Relaxed crystal structures

Y2MnSbO7 (Imma), relaxed in r2SCAN:
{"group": "Imma", "cell": {"a": 7.05, "b": 7.4, "c": 10.241}, "sites": [["Y", "4a", 0, 0, 0], ["Y", "4c", 0.25, 0.25, 0.25], ["Mn", "4d", 0.25, 0.25, 0.75], ["Sb", "4b", 0, 0, 0.5], ["O", "4e", 0, 0.25, 0.1227], ["O", "4e", 0, 0.25, 0.4231], ["O", "4e", 0, 0.25, 0.8282], ["O", "16j", 0.2073, 0.0331, 0.6255]]}

Y2MnSbO7 (C2/m), relaxed in r2SCAN:
{"group": "C2/m", "cell": {"a": 12.826, "b": 7.065, "c": 7.399, "beta": 127.05}, "sites": [["Y", "2a", 0, 0, 0], ["Y", "2c", 0, 0, 0.5], ["Y", "4f", 0.25, 0.25, 0.5], ["Mn", "4e", 0.25, 0.25, 0], ["Sb", "2b", 0, 0.5, 0], ["Sb", "2d", 0, 0.5, 0.5], ["O", "4i", 0.1232, 0, 0.378], ["O", "4i", 0.4228, 0, 0.6675], ["O", "4i", 0.8294, 0, 0.0764], ["O", "8j", 0.6254, 0.2073, 0.6666], ["O", "8j", 0.6253, 0.2068, 0.0991]]}

Y2MnFeO6 (P21/c), relaxed in r2SCAN:
{"group": "P2_1/c", "cell": {"a": 5.253, "b": 5.705, "c": 9.095, "beta": 124.81}, "sites": [["Y", "4e", 0.2707, 0.0777, 0.7506], ["Mn", "2a", 0, 0, 0], ["Fe", "2d", 0.5, 0, 0.5], ["O", "4e", 0.131, 0.0376, 0.2428], ["O", "4e", 0.254, 0.6836, 0.0583], ["O", "4e", 0.3552, 0.1842, 0.053]]}

Y2FeSbO7 (Imma), relaxed in r2SCAN:
{"group": "Imma", "cell": {"a": 7.172, "b": 7.315, "c": 10.208}, "sites": [["Y", "4a", 0, 0, 0], ["Y", "4c", 0.25, 0.25, 0.25], ["Fe", "4d", 0.25, 0.25, 0.75], ["Sb", "4b", 0, 0, 0.5], ["O", "4e", 0, 0.25, 0.1262], ["O", "4e", 0, 0.25, 0.4216], ["O", "4e", 0, 0.25, 0.8354], ["O", "16j", 0.2044, 0.0355, 0.6255]]}
